Relaxed point defects in AlZnAsS (Pmn21)

Each is one defect in a periodic cell, named by the atoms that it adds and removes. Nearby atoms may have rearranged, and its site needn't be the most stable one. Unless it was free, the lattice is the bulk crystal's, which may come from another functional.

One S vacancy (Al12As12S11Zn12, charge +2), relaxed in r2SCAN:
47
Lattice="0 7.7955 -5.5261 0 7.7955 5.5261 11.8043 0 0" pbc="T T T"
As 1.961 8.764 -4.213
As 5.902 8.825 -4.196
As 9.846 8.76 -4.213
Zn 2.455 10.708 -2.996
Zn 9.352 10.705 -2.996
Al 5.903 6.795 -2.862
Al 2.021 6.785 -2.794
Al 9.783 6.782 -2.794
Zn 5.904 10.705 -2.696
As 0 6.711 -1.458
As 3.967 6.789 -1.417
As 7.837 6.788 -1.418
S 0.002 2.951 -1.326
S 3.933 2.964 -1.321
S 7.875 2.96 -1.319
S 3.974 10.77 -1.291
S 7.834 10.767 -1.291
Al 0.002 1.025 -0.099
Al 3.953 1.008 -0.098
Al 7.853 1.005 -0.096
Al 3.967 8.796 -0.082
Al 7.84 8.793 -0.082
Zn 3.972 4.893 0.046
Zn 7.832 4.891 0.045
Zn 0.001 4.827 0.079
Zn 3.961 12.711 0.087
Zn 7.843 12.708 0.087
Al 0.001 8.368 0.216
Zn 0.001 13.107 0.38
S 5.903 4.83 1.443
S 1.982 4.865 1.419
S 9.821 4.861 1.419
As 2.014 8.836 1.358
As 5.903 8.826 1.352
As 9.792 8.835 1.358
S 1.988 12.632 1.47
S 5.902 12.629 1.455
S 9.817 12.63 1.468
Al 2.017 6.781 2.719
Al 5.903 6.784 2.668
Al 9.785 6.778 2.717
Zn 5.905 10.707 2.848
Zn 1.969 10.712 2.877
Zn 9.839 10.71 2.876
As 3.964 6.772 4.107
As 7.841 6.77 4.107
As 11.802 6.781 4.061

One S vacancy (Al12As12S11Zn12, charge -2), relaxed in r2SCAN:
47
Lattice="0 7.7955 -5.5261 0 7.7955 5.5261 11.8043 0 0" pbc="T T T"
As 1.984 8.804 -4.166
As 5.913 8.814 -4.194
As 9.893 8.962 -4.054
Al 1.973 6.701 -2.899
Al 5.895 6.804 -2.803
Al 9.888 6.823 -2.839
Zn 5.815 10.699 -2.684
Zn 9.986 10.916 -2.418
Zn 1.622 10.209 -2.14
As 0.045 6.766 -1.426
As 3.921 6.77 -1.398
As 7.887 6.843 -1.438
S 0.015 2.937 -1.317
S 3.972 2.96 -1.288
S 7.918 2.975 -1.316
S 3.927 10.709 -1.275
S 7.732 10.809 -1.325
Zn 11.068 12.248 -0.709
Al 0.282 9.014 -0.352
Al 3.932 0.997 -0.064
Al 7.912 8.883 -0.086
Al 0.011 0.99 -0.041
Al 7.945 1.061 -0.004
Zn 7.888 4.943 0.045
Al 3.966 8.793 -0.014
Zn 0.048 4.891 0.09
Zn 3.847 4.891 0.145
Zn 3.908 12.643 0.112
Zn 7.858 12.737 0.056
As 10.01 8.929 1.143
S 9.823 4.923 1.391
As 2.009 8.751 1.401
As 5.963 8.805 1.365
S 1.985 12.571 1.426
S 9.8 12.682 1.434
S 5.908 4.858 1.451
S 5.915 12.658 1.469
S 1.923 4.724 1.556
Al 9.924 6.909 2.574
Al 1.958 6.706 2.714
Al 5.938 6.793 2.732
Zn 2.006 10.701 2.819
Zn 5.933 10.708 2.85
Zn 9.886 10.72 2.764
As 11.788 6.75 4.119
As 3.955 6.751 4.122
As 7.959 6.868 4.082

One S vacancy (Al12As12S11Zn12, charge -1, atomic moments summing to 0.5 μB), relaxed in r2SCAN:
47
Lattice="0 7.7955 -5.5261 0 7.7955 5.5261 11.8043 0 0" pbc="T T T"
As 5.904 8.811 -4.167
As 1.969 8.792 -4.148
As 9.882 8.929 -4.066
Al 1.962 6.692 -2.885
Al 9.878 6.794 -2.851
Al 5.899 6.782 -2.797
Zn 5.868 10.709 -2.679
Zn 10.002 10.857 -2.444
Zn 1.702 10.446 -2.334
As 0.03 6.794 -1.421
As 3.915 6.757 -1.403
As 7.894 6.801 -1.426
S 0.008 2.936 -1.306
S 3.953 2.962 -1.299
S 7.91 2.968 -1.307
S 3.927 10.73 -1.29
S 7.819 10.801 -1.312
Zn 11.309 12.218 -0.581
Al 0.188 9.038 -0.336
Al 3.932 1.018 -0.052
Al 7.906 8.852 -0.084
Al 0 0.981 -0.034
Al 7.917 1.057 -0.001
Al 3.961 8.797 -0.043
Zn 0.036 4.896 0.097
Zn 3.878 4.877 0.136
Zn 7.879 4.911 0.078
Zn 3.898 12.671 0.095
Zn 7.854 12.736 0.069
As 9.973 8.904 1.183
As 1.981 8.796 1.346
As 5.946 8.813 1.35
S 9.842 4.875 1.444
S 1.942 12.579 1.391
S 9.825 12.65 1.407
S 5.903 4.86 1.474
S 5.9 12.649 1.456
S 1.923 4.717 1.569
Al 9.902 6.881 2.598
Al 1.94 6.739 2.69
Al 5.928 6.812 2.734
Zn 1.987 10.717 2.813
Zn 5.931 10.707 2.846
Zn 9.87 10.714 2.784
As 11.784 6.731 4.113
As 3.929 6.785 4.108
As 7.944 6.861 4.095

One S vacancy (Al12As12S11Zn12, charge -3, atomic moments summing to 0.4 μB), loosely relaxed in r2SCAN:
47
Lattice="0 7.7955 -5.5261 0 7.7955 5.5261 11.8043 0 0" pbc="T T T"
As 5.906 8.812 -4.194
As 1.969 8.869 -4.136
As 9.872 8.915 -4.106
Al 1.953 6.753 -2.88
Al 9.894 6.785 -2.869
Al 5.906 6.805 -2.794
Zn 5.866 10.701 -2.681
Zn 10.075 10.598 -2.191
Zn 1.634 10.432 -2.109
As 0.023 6.775 -1.415
As 3.921 6.802 -1.406
As 7.902 6.824 -1.429
S 0.013 2.95 -1.311
S 3.956 2.966 -1.303
S 7.903 2.976 -1.303
S 3.986 10.741 -1.278
S 7.749 10.777 -1.289
Zn 11.445 12.105 -0.784
Al 0.078 9.142 -0.53
Al 0.014 0.984 -0.058
Al 3.902 1.015 -0.052
Al 7.93 1.036 -0.029
Al 3.924 8.825 -0.019
Al 7.896 8.854 -0.048
Zn 0.023 4.901 0.099
Zn 3.846 4.907 0.117
Zn 7.934 4.936 0.086
Zn 3.905 12.682 0.091
Zn 7.9 12.708 0.072
As 9.964 8.88 1.206
As 1.896 8.813 1.292
S 5.9 4.857 1.444
As 5.92 8.804 1.373
S 2.005 12.623 1.439
S 9.831 12.651 1.419
S 1.944 4.777 1.537
S 9.846 4.85 1.458
S 5.917 12.664 1.468
Al 9.913 6.85 2.607
Al 1.922 6.786 2.665
Al 5.919 6.788 2.731
Zn 1.978 10.705 2.783
Zn 9.876 10.712 2.773
Zn 5.93 10.712 2.853
As 11.795 6.731 4.127
As 3.921 6.791 4.096
As 7.93 6.83 4.086

One As vacancy (Al12As11S12Zn12, charge +3), loosely relaxed in r2SCAN:
47
Lattice="0 7.7955 -5.5261 0 7.7955 5.5261 11.8043 0 0" pbc="T T T"
As 2.023 8.797 -4.183
As 5.901 8.801 -4.191
As 9.78 8.794 -4.183
Al 1.977 6.782 -2.812
Al 5.901 6.78 -2.838
Al 9.824 6.778 -2.813
Zn 2.032 10.694 -2.654
Zn 5.903 10.692 -2.714
Zn 9.773 10.694 -2.655
As 11.802 6.8 -1.46
As 3.937 6.783 -1.42
As 7.864 6.782 -1.419
S 3.962 2.979 -1.325
S 7.839 2.977 -1.326
S 11.803 3.011 -1.345
S 3.958 10.747 -1.322
S 7.848 10.745 -1.321
S 0 10.773 -1.345
Al 3.97 1.057 -0.096
Al 7.832 1.054 -0.096
Al 0.001 8.785 -0.119
Al 3.961 8.809 -0.083
Al 7.841 8.807 -0.081
Zn 3.983 4.884 0.05
Zn 7.818 4.881 0.048
Zn 11.799 4.965 0.048
Zn 3.973 12.625 0.064
Zn 7.83 12.623 0.063
Al -0.001 1.477 0.271
Zn 11.803 12.173 0.459
As 1.94 8.872 1.331
As 9.865 8.87 1.331
S 1.947 4.812 1.434
S 9.849 4.811 1.432
As 5.899 8.797 1.359
S 5.901 12.632 1.436
S 5.901 4.833 1.459
S 1.995 12.633 1.451
S 9.806 12.629 1.452
Al 2.408 6.793 2.357
Al 9.392 6.793 2.358
Al 5.899 6.772 2.704
Zn 5.901 10.709 2.803
Zn 2.038 10.715 2.889
Zn 9.765 10.712 2.89
As 3.922 6.773 4.159
As 7.876 6.77 4.156

One As vacancy (Al12As11S12Zn12, charge -3), loosely relaxed in r2SCAN:
47
Lattice="0 7.7955 -5.5261 0 7.7955 5.5261 11.8043 0 0" pbc="T T T"
As 1.853 8.744 -4.323
As 9.947 8.742 -4.319
As 5.899 8.824 -4.123
Al 1.944 6.777 -2.876
Al 9.854 6.773 -2.878
Al 5.904 6.782 -2.779
Zn 1.888 10.633 -2.792
Zn 9.92 10.633 -2.794
Zn 5.909 10.707 -2.614
As 3.906 6.794 -1.408
As 7.898 6.791 -1.402
As 11.8 6.773 -1.403
S 3.924 2.95 -1.281
S 7.875 2.95 -1.275
S 11.799 3.007 -1.315
S 0.004 10.696 -1.331
S 3.898 10.731 -1.299
S 7.914 10.731 -1.287
Zn 11.794 13.184 -1.136
Al 3.929 0.983 -0.029
Al 7.871 0.987 -0.021
Al 0.004 8.796 -0.022
Al 3.875 8.799 -0.01
Al 7.931 8.794 -0.006
Zn 3.845 4.898 0.115
Zn 7.958 4.897 0.123
Zn 11.8 4.888 0.139
Zn 3.902 12.696 0.117
Zn 7.898 12.706 0.117
As 5.902 8.826 1.345
S 1.963 12.662 1.416
S 9.835 12.654 1.418
S 5.901 4.836 1.457
S 1.952 4.889 1.528
S 9.852 4.892 1.534
As 1.937 8.734 1.46
As 9.874 8.729 1.459
S 5.898 12.624 1.499
Al 5.898 6.79 2.695
Zn 1.908 10.762 2.784
Zn 9.885 10.756 2.786
Zn 5.901 10.691 2.902
Al 1.714 6.846 3.203
Al 10.087 6.861 3.22
As 3.984 6.775 4.128
As 7.811 6.791 4.129
Al 11.8 8.49 4.876

One As vacancy (Al12As11S12Zn12, charge +1), relaxed in r2SCAN:
47
Lattice="0 7.7955 -5.5261 0 7.7955 5.5261 11.8043 0 0" pbc="T T T"
As 1.914 8.772 -4.286
As 9.887 8.769 -4.286
As 5.899 8.807 -4.183
Al 1.955 6.814 -2.841
Al 5.9 6.782 -2.837
Al 9.848 6.811 -2.842
Zn 1.958 10.691 -2.774
Zn 9.837 10.686 -2.767
Zn 5.898 10.692 -2.69
As -0.001 6.768 -1.428
As 3.921 6.792 -1.431
As 7.881 6.789 -1.432
S 11.8 10.746 -1.354
S 0 2.958 -1.344
S 3.932 2.997 -1.287
S 7.875 2.994 -1.284
S 3.902 10.726 -1.348
S 7.894 10.726 -1.345
Al 11.803 0.886 -0.301
Al 3.945 1.023 -0.072
Al 7.855 1.019 -0.07
Al 3.935 8.798 -0.058
Al 7.866 8.796 -0.058
Al 11.803 8.793 -0.087
Zn 3.966 12.675 0.008
Zn 7.839 12.676 0.009
Zn 3.907 4.941 0.117
Zn 7.897 4.938 0.117
Zn 11.8 4.885 0.09
Zn 0.001 12.208 0.401
As 5.902 8.842 1.357
As 9.863 8.842 1.353
As 1.938 8.852 1.351
S 5.901 12.638 1.42
S 9.814 12.647 1.429
S 1.991 12.651 1.428
S 5.902 4.845 1.459
S 1.898 4.922 1.521
S 9.899 4.915 1.526
Al 5.9 6.798 2.678
Al 1.8 6.892 2.783
Al 10 6.886 2.783
Zn 1.998 10.726 2.866
Zn 5.905 10.738 2.858
Zn 9.806 10.718 2.863
As 3.879 6.806 4.094
As 7.924 6.804 4.093

One As vacancy (Al12As11S12Zn12, charge -1), relaxed in r2SCAN:
47
Lattice="0 7.7955 -5.5261 0 7.7955 5.5261 11.8043 0 0" pbc="T T T"
As 1.753 8.614 -4.447
As 9.787 8.878 -4.166
As 5.81 8.828 -4.147
Al 1.904 6.727 -2.896
Al 9.808 6.814 -2.854
Zn 1.85 10.491 -2.876
Al 5.88 6.79 -2.795
Zn 9.873 10.797 -2.687
Zn 5.847 10.695 -2.618
As 3.87 6.773 -1.435
As 7.864 6.805 -1.386
As 11.775 6.785 -1.419
S 3.911 2.913 -1.326
S 7.891 3.027 -1.258
S 11.73 3.001 -1.318
S 3.816 10.65 -1.297
S 0.048 10.713 -1.332
S 7.854 10.794 -1.298
Zn 0.77 12.964 -0.727
Al 11.463 0.832 -0.43
Al 3.875 0.943 -0.092
Al 7.858 8.843 -0.054
Al 7.8 1.067 -0.011
Zn 3.95 4.857 0.042
Al 3.84 8.731 0.029
Al 11.795 8.796 -0.025
Zn 11.776 4.912 0.122
Zn 3.987 12.624 0.096
Zn 7.905 12.745 0.118
Zn 7.98 4.964 0.194
S 2.001 4.717 1.398
As 5.879 8.825 1.354
As 9.819 8.897 1.366
S 1.98 12.569 1.4
S 9.887 12.761 1.357
S 5.924 4.828 1.464
As 1.867 8.603 1.529
S 5.922 12.624 1.494
S 9.962 5.081 1.685
Al 5.969 6.787 2.685
Zn 9.846 10.879 2.743
Zn 1.883 10.643 2.836
Al 1.904 6.464 2.935
Zn 5.93 10.697 2.896
Al 10.08 7.171 3.098
As 4.031 6.708 4.108
As 7.889 6.854 4.149

One As vacancy (Al12As11S12Zn12, charge -2, atomic moments summing to 0.4 μB), loosely relaxed in r2SCAN:
47
Lattice="0 7.7955 -5.5261 0 7.7955 5.5261 11.8043 0 0" pbc="T T T"
As 1.79 8.674 -4.398
As 9.817 8.839 -4.179
As 5.835 8.824 -4.142
Al 1.906 6.734 -2.906
Al 5.884 6.785 -2.791
Al 9.821 6.789 -2.847
Zn 1.87 10.542 -2.824
Zn 9.882 10.743 -2.699
Zn 5.888 10.689 -2.605
As 3.876 6.773 -1.437
As 7.87 6.794 -1.387
As 11.79 6.795 -1.409
S 3.916 2.926 -1.331
S 7.885 2.99 -1.263
S 11.761 3.027 -1.312
S 0.032 10.729 -1.329
S 3.856 10.678 -1.304
S 7.885 10.752 -1.256
Zn 0.24 13.21 -1.042
Al 11.547 0.846 -0.437
Al 3.886 0.962 -0.083
Al 7.825 1.03 -0.012
Al 3.874 8.754 0
Al 7.925 8.797 0.004
Al 11.803 8.814 -0.024
Zn 3.951 4.86 0.051
Zn 11.776 4.914 0.125
Zn 3.905 12.647 0.105
Zn 7.883 12.736 0.126
Zn 7.996 4.931 0.17
S 1.903 12.628 1.347
S 2.014 4.761 1.413
As 5.902 8.811 1.355
S 9.838 12.705 1.405
S 5.936 4.822 1.468
As 1.919 8.678 1.478
As 9.883 8.769 1.462
S 5.886 12.622 1.494
S 9.922 4.982 1.618
Al 5.97 6.779 2.701
Zn 1.877 10.726 2.78
Zn 9.856 10.807 2.764
Al 1.899 6.575 2.914
Zn 5.927 10.69 2.89
Al 10.214 6.988 3.288
As 4.021 6.726 4.11
As 7.897 6.826 4.146

One As vacancy (Al12As11S12Zn12, charge -4, atomic moments summing to 0.4 μB), loosely relaxed in r2SCAN:
47
Lattice="0 7.7955 -5.5261 0 7.7955 5.5261 11.8043 0 0" pbc="T T T"
As 1.857 8.747 -4.289
As 9.943 8.752 -4.284
As 5.902 8.807 -4.16
Al 1.955 6.776 -2.863
Al 9.851 6.779 -2.86
Al 5.898 6.786 -2.785
Zn 1.883 10.647 -2.783
Zn 9.93 10.65 -2.777
Zn 5.9 10.701 -2.647
As 0.002 6.773 -1.397
As 3.916 6.789 -1.392
As 7.884 6.79 -1.397
S 3.934 2.934 -1.278
S 7.868 2.94 -1.28
S 11.801 2.945 -1.295
S 0.009 10.748 -1.324
S 3.91 10.75 -1.308
S 7.891 10.75 -1.308
Zn 11.79 13.321 -0.826
Al 0.002 8.838 -0.056
Al 3.904 0.951 -0.043
Al 7.899 0.96 -0.042
Al 3.884 8.818 -0.02
Al 7.922 8.818 -0.024
Zn 3.846 4.884 0.126
Zn 7.957 4.89 0.128
Zn 11.799 4.851 0.112
Zn 3.894 12.737 0.092
Zn 7.906 12.744 0.087
As 5.905 8.812 1.347
As 1.942 8.754 1.41
As 9.863 8.758 1.408
S 5.902 4.837 1.455
S 1.942 4.872 1.507
S 9.858 4.878 1.515
S 2.004 12.641 1.465
S 5.901 12.639 1.483
S 9.798 12.645 1.464
Al 5.898 6.786 2.744
Zn 1.9 10.727 2.807
Zn 9.898 10.73 2.807
Zn 5.901 10.689 2.88
Al 1.508 6.853 3.133
Al 10.29 6.866 3.138
As 3.885 6.781 4.061
As 7.91 6.797 4.06
Al 11.799 8.335 4.937

One Zn vacancy (Al12As12S12Zn11, charge -2), relaxed in r2SCAN:
47
Lattice="0 7.7955 -5.5261 0 7.7955 5.5261 11.8043 0 0" pbc="T T T"
As 1.954 8.813 -4.185
As 5.9 8.828 -4.183
As 9.851 8.814 -4.188
Al 1.874 6.798 -2.797
Al 5.902 6.796 -2.827
Al 9.924 6.801 -2.798
Zn 5.898 10.721 -2.683
Zn 1.959 10.755 -2.737
Zn 9.837 10.756 -2.739
As 3.922 6.785 -1.442
As 7.879 6.786 -1.439
S 0.001 2.981 -1.312
S 3.926 2.962 -1.328
S 7.879 2.963 -1.325
As 11.8 6.615 -1.323
S 11.801 10.738 -1.321
S 3.939 10.75 -1.306
S 7.861 10.753 -1.305
Al 3.92 1.031 -0.06
Al 7.883 1.031 -0.059
Al 0.001 1.063 -0.125
Al 11.803 8.719 -0.147
Al 3.925 8.796 -0.067
Al 7.878 8.797 -0.067
Zn 3.888 4.905 0.104
Zn 7.913 4.906 0.107
Zn 0.001 12.681 0.054
Zn 3.913 12.696 0.072
Zn 7.888 12.699 0.074
As 1.957 8.798 1.325
As 5.901 8.803 1.342
As 9.845 8.804 1.325
S 1.966 12.636 1.443
S 5.9 12.636 1.448
S 9.838 12.639 1.44
S 2.014 4.841 1.457
S 9.789 4.843 1.457
S 5.9 4.854 1.451
Al 1.965 6.738 2.66
Al 9.835 6.742 2.657
Al 5.902 6.785 2.715
Zn 1.876 10.676 2.841
Zn 5.904 10.692 2.849
Zn 9.932 10.684 2.839
As 3.925 6.804 4.11
As 7.878 6.805 4.111
As 11.8 6.784 4.093

One Al vacancy (Al11As12S12Zn12, charge -3), loosely relaxed in r2SCAN:
47
Lattice="0 7.7955 -5.5261 0 7.7955 5.5261 11.8043 0 0" pbc="T T T"
As 1.751 8.785 -4.337
As 10.055 8.791 -4.335
As 5.903 8.801 -4.2
Al 1.961 6.883 -2.894
Al 9.845 6.886 -2.894
Al 5.902 6.802 -2.809
Zn 1.966 10.558 -2.768
Zn 9.835 10.564 -2.765
Zn 5.903 10.668 -2.678
As 0.001 6.807 -1.426
As 3.921 6.778 -1.417
As 7.883 6.78 -1.419
S 3.931 2.94 -1.301
S 7.873 2.944 -1.301
S 0 2.969 -1.315
S 0.002 10.746 -1.313
S 3.941 10.741 -1.301
S 7.863 10.745 -1.298
Al 0.001 8.816 -0.067
Al 3.921 8.798 -0.051
Al 7.886 8.799 -0.05
Al 3.834 0.994 0.021
Al 7.973 1 0.02
Zn 0.01 4.845 -0.016
Zn 0.005 12.762 -0.036
Zn 3.903 4.873 0.077
Zn 7.904 4.877 0.079
Zn 3.909 12.701 0.075
Zn 7.895 12.707 0.075
S 1.967 4.82 1.449
S 9.839 4.82 1.449
As 1.968 8.811 1.363
As 5.903 8.807 1.352
As 9.838 8.817 1.364
S 1.978 12.653 1.448
S 9.828 12.658 1.446
S 5.902 4.834 1.461
S 5.902 12.638 1.468
Al 1.867 6.752 2.737
Al 5.903 6.781 2.726
Al 9.938 6.754 2.734
Zn 1.86 10.728 2.872
Zn 5.903 10.689 2.881
Zn 9.946 10.737 2.87
As 3.918 6.791 4.098
As 7.887 6.796 4.098
As 0 6.96 4.203

One Al vacancy (Al11As12S12Zn12, charge -2, atomic moments summing to 0.5 μB), relaxed in r2SCAN:
47
Lattice="0 7.7955 -5.5261 0 7.7955 5.5261 11.8043 0 0" pbc="T T T"
As 1.888 8.765 -4.262
As 9.99 8.785 -4.29
As 5.898 8.806 -4.205
Al 1.931 6.795 -2.865
Al 9.835 6.852 -2.882
Al 5.898 6.795 -2.822
Zn 1.917 10.649 -2.759
Zn 9.835 10.606 -2.766
Zn 5.9 10.682 -2.686
As 3.913 6.784 -1.422
As 7.872 6.776 -1.413
As 11.786 6.802 -1.417
S 3.932 2.947 -1.331
S 7.886 2.945 -1.313
S 0.012 2.95 -1.28
S 3.917 10.749 -1.33
S 11.793 10.744 -1.326
S 7.86 10.755 -1.312
Al 3.888 1.001 -0.07
Al -0.001 8.815 -0.063
Al 3.911 8.812 -0.06
Al 7.891 8.809 -0.06
Al 7.957 1.012 -0.015
Zn 11.793 4.838 -0.007
Zn 11.797 12.738 -0.015
Zn 3.909 4.872 0.073
Zn 7.904 4.875 0.081
Zn 3.911 12.697 0.07
Zn 7.896 12.702 0.075
As 5.902 8.806 1.341
S 1.96 4.841 1.438
As 1.962 8.805 1.37
As 9.843 8.813 1.374
S 1.969 12.628 1.434
S 9.831 12.646 1.45
S 5.903 4.833 1.45
S 9.844 4.845 1.463
S 5.901 12.636 1.455
Al 1.87 6.765 2.746
Al 5.916 6.777 2.71
Al 9.95 6.781 2.763
Zn 1.842 10.717 2.879
Zn 5.918 10.693 2.863
Zn 9.972 10.724 2.887
As 3.922 6.783 4.08
As 7.897 6.803 4.1
As 0.026 6.95 4.25

One interstitial S atom (Al12As12S13Zn12, charge -2), loosely relaxed in r2SCAN:
49
Lattice="0 7.7955 -5.5261 0 7.7955 5.5261 11.8043 0 0" pbc="T T T"
As 5.821 8.925 -4.275
As 1.999 8.866 -4.178
As 9.876 8.881 -4.174
Al 5.757 6.854 -3.068
Al 9.802 6.816 -2.917
Al 1.91 6.831 -2.835
Zn 1.975 10.759 -2.687
Zn 5.929 10.68 -2.63
Zn 9.824 10.651 -2.56
As 7.705 6.857 -1.78
As 3.91 6.812 -1.481
S 7.877 2.935 -1.379
S 3.895 2.98 -1.392
As 11.735 6.809 -1.417
S 0.064 3.013 -1.312
S 7.872 10.668 -1.255
S 3.934 10.761 -1.303
S 0.107 10.701 -1.214
Zn 7.405 4.908 -0.309
Al 3.906 1.018 -0.173
Al 3.952 8.813 -0.08
Al 0.041 1.079 -0.045
Al 7.873 1.052 -0.003
Zn 3.848 4.901 0.007
Al 0.049 8.804 0.014
Zn 0.031 12.716 0.023
Zn 3.905 12.743 0.007
Zn 0.062 4.916 0.086
Al 7.949 8.485 0.075
Zn 7.848 12.628 0.057
S 8.219 6.377 1.173
As 5.886 8.827 1.324
S 5.657 4.699 1.407
As 2.029 8.76 1.365
As 9.961 8.924 1.447
S 5.843 12.616 1.389
S 1.967 12.673 1.442
S 9.869 12.668 1.403
S 2.053 4.893 1.453
S 10.588 4.692 1.916
Al 6.241 6.7 2.502
Al 9.866 6.73 2.701
Al 2.061 6.784 2.777
Zn 1.956 10.709 2.764
Zn 5.875 10.698 2.79
Zn 9.93 10.823 2.84
As 4.119 6.794 4.023
As 0.063 6.877 4.152
As 7.936 6.822 4.279

One interstitial S atom (Al12As12S13Zn12, charge -1, atomic moments summing to 0.6 μB), loosely relaxed in r2SCAN:
49
Lattice="0 7.7955 -5.5261 0 7.7955 5.5261 11.8043 0 0" pbc="T T T"
As 2.002 8.812 -4.206
As 5.898 8.846 -4.221
As 9.885 8.827 -4.185
Al 5.829 6.813 -2.929
Al 9.907 6.793 -2.882
Al 1.964 6.801 -2.833
Zn 2.006 10.701 -2.714
Zn 5.921 10.636 -2.611
Zn 9.946 10.641 -2.592
As 7.846 6.904 -1.644
S 7.885 2.948 -1.366
As 0.013 6.781 -1.396
As 3.933 6.798 -1.429
S 0.087 2.971 -1.313
S 3.901 2.976 -1.334
S 0.113 10.736 -1.271
S 7.911 10.744 -1.297
S 3.925 10.754 -1.307
Al 0.034 1.009 -0.087
Al 3.951 1.006 -0.122
Al 3.932 8.832 -0.066
Al 7.903 1.022 -0.044
Zn 7.536 4.755 -0.044
Zn 3.834 4.883 0.047
Al 0.059 8.819 -0.038
Al 7.904 8.764 0.039
Zn 0.04 12.713 0.042
Zn 3.949 12.724 0.026
Zn 7.894 12.683 0.045
Zn 0.1 4.869 0.102
S 7.966 6.609 1.112
As 5.835 8.941 1.349
As 2.006 8.771 1.357
As 9.966 8.953 1.385
S 1.996 12.653 1.433
S 5.905 12.655 1.414
S 9.877 12.659 1.421
S 5.631 4.664 1.482
S 2 4.854 1.482
S 10.198 4.653 1.581
Al 6.045 6.768 2.519
Al 9.854 6.734 2.558
Al 2.017 6.783 2.748
Zn 1.987 10.696 2.779
Zn 5.846 10.772 2.837
Zn 9.959 10.801 2.855
As 4.049 6.793 4.043
As 0.005 6.8 4.081
As 7.925 6.811 4.146

One interstitial As atom (Al12As13S12Zn12, charge +1), loosely relaxed in r2SCAN:
49
Lattice="0 7.7955 -5.5261 0 7.7955 5.5261 11.8043 0 0" pbc="T T T"
As 1.97 8.841 -4.154
As 5.734 8.797 -3.87
As 10.008 8.792 -3.87
Al 1.969 6.817 -2.793
Al 5.911 6.704 -2.672
Al 9.83 6.699 -2.672
Zn 1.967 10.713 -2.635
Zn 5.79 10.795 -2.491
Zn 9.95 10.791 -2.493
S 7.868 3.294 -1.882
As 0.035 6.774 -1.356
As 3.901 6.777 -1.354
S 3.951 2.978 -1.3
S 11.785 2.978 -1.297
As 7.869 6.695 -1.271
S 0.077 10.81 -1.195
S 3.855 10.811 -1.195
S 7.87 10.803 -1.23
Al 3.947 1.039 -0.055
Al 11.793 1.037 -0.055
Al 7.869 8.816 -0.056
Al 0.04 8.814 -0.043
Al 3.895 8.817 -0.041
Zn 0.066 4.885 0.121
Zn 3.87 4.887 0.119
Zn 0.09 12.778 0.098
Zn 3.84 12.781 0.092
Zn 7.871 4.658 0.174
Zn 7.866 12.727 0.166
As 7.874 1.936 1.026
As 5.882 8.797 1.325
As 9.857 8.797 1.321
As 1.967 8.832 1.392
S 5.83 12.738 1.383
S 9.904 12.733 1.383
S 1.967 4.842 1.525
S 5.82 4.778 1.457
S 9.922 4.778 1.459
S 1.968 12.665 1.522
Al 5.847 6.74 2.62
Al 9.891 6.743 2.62
Zn 5.728 10.784 2.649
Zn 10.01 10.78 2.65
Al 1.967 6.821 2.723
Zn 1.966 10.706 2.882
As 7.869 6.654 3.957
As 3.945 6.834 4.107
As 11.793 6.83 4.11
Al 7.862 8.975 4.37

One interstitial As atom (Al12As13S12Zn12, charge +3), loosely relaxed in r2SCAN:
49
Lattice="0 7.7955 -5.5261 0 7.7955 5.5261 11.8043 0 0" pbc="T T T"
As 5.891 8.83 -4.173
As 9.848 8.824 -4.174
As 1.966 8.851 -4.13
Al 1.964 6.783 -2.86
Al 5.836 6.806 -2.838
Al 9.905 6.8 -2.839
Zn 5.812 10.727 -2.717
Zn 9.927 10.724 -2.722
Zn 1.964 10.712 -2.628
As 7.87 6.866 -1.458
S 7.87 10.97 -1.467
As 0.023 6.732 -1.423
As 3.908 6.736 -1.428
S 3.95 2.949 -1.33
S 11.797 2.941 -1.328
S 7.873 2.984 -1.318
S 11.789 10.748 -1.27
S 3.945 10.754 -1.273
Al 7.874 9.089 -0.34
Al 0.062 8.75 -0.141
Al 3.87 8.753 -0.143
Al 0.028 1.051 -0.021
Al 3.907 1.06 -0.019
Al 7.869 1.098 -0.004
Zn 7.867 4.83 0.036
Zn 0.061 4.852 0.064
Zn 3.881 4.862 0.063
Zn 0.031 12.641 0.134
Zn 3.908 12.644 0.138
Zn 7.877 12.702 0.126
As 5.915 8.866 1.342
As 9.825 8.856 1.348
S 5.851 4.874 1.447
S 9.885 4.864 1.438
As 7.858 7.182 1.368
As 1.964 8.802 1.369
S 5.922 12.65 1.446
S 9.827 12.644 1.446
S 1.974 4.813 1.471
S 1.968 12.603 1.484
Al 1.97 6.761 2.678
Al 5.717 6.712 2.866
Al 10.021 6.704 2.853
Zn 1.972 10.698 2.861
Zn 5.918 10.783 2.894
Zn 9.829 10.774 2.895
As 7.872 6.858 4.132
As 0.106 6.782 4.22
As 3.826 6.789 4.229

One interstitial As atom (Al12As13S12Zn12, charge -1), loosely relaxed in r2SCAN:
49
Lattice="0 7.7955 -5.5261 0 7.7955 5.5261 11.8043 0 0" pbc="T T T"
As 9.782 8.805 -4.163
As 1.948 8.872 -4.196
As 5.812 8.88 -4.17
Al 9.783 6.735 -2.906
Al 1.943 6.807 -2.929
Al 5.838 6.805 -2.918
Zn 1.836 10.751 -2.703
Zn 5.801 10.7 -2.612
Zn 9.62 10.531 -2.494
As 11.787 6.808 -1.561
As 3.896 6.77 -1.5
As 7.795 6.777 -1.527
S 3.903 2.943 -1.385
S 7.787 2.868 -1.444
S 11.798 2.868 -1.429
S 3.825 10.721 -1.278
S 11.708 10.666 -1.245
S 7.667 10.634 -1.116
Zn 0.398 4.863 -0.283
Zn 7.712 4.826 -0.182
Al 3.889 1.038 -0.094
Al 3.859 8.742 -0.093
Al 11.767 1.033 -0.02
Al 7.787 1.059 -0.005
Zn 4.062 4.89 -0.011
Al 7.77 8.664 0.01
Al 11.74 8.715 -0.046
Zn 11.739 12.643 0.064
Zn 3.852 12.657 0.079
Zn 7.776 12.674 0.09
As 1.914 8.707 1.328
S 2.259 4.833 1.415
As 5.789 8.678 1.354
As 9.773 8.666 1.354
S 1.903 12.599 1.439
S 5.807 12.603 1.445
S 9.77 12.561 1.433
S 5.847 4.814 1.484
S 11.186 4.816 1.656
As 8.972 4.676 1.777
Al 1.897 6.705 2.71
Zn 5.832 10.62 2.748
Al 5.841 6.725 2.779
Al 9.766 6.685 2.785
Zn 1.946 10.626 2.757
Zn 9.798 10.606 2.767
As 3.854 6.77 4.153
As 7.78 6.841 4.234
As 11.758 6.804 4.196
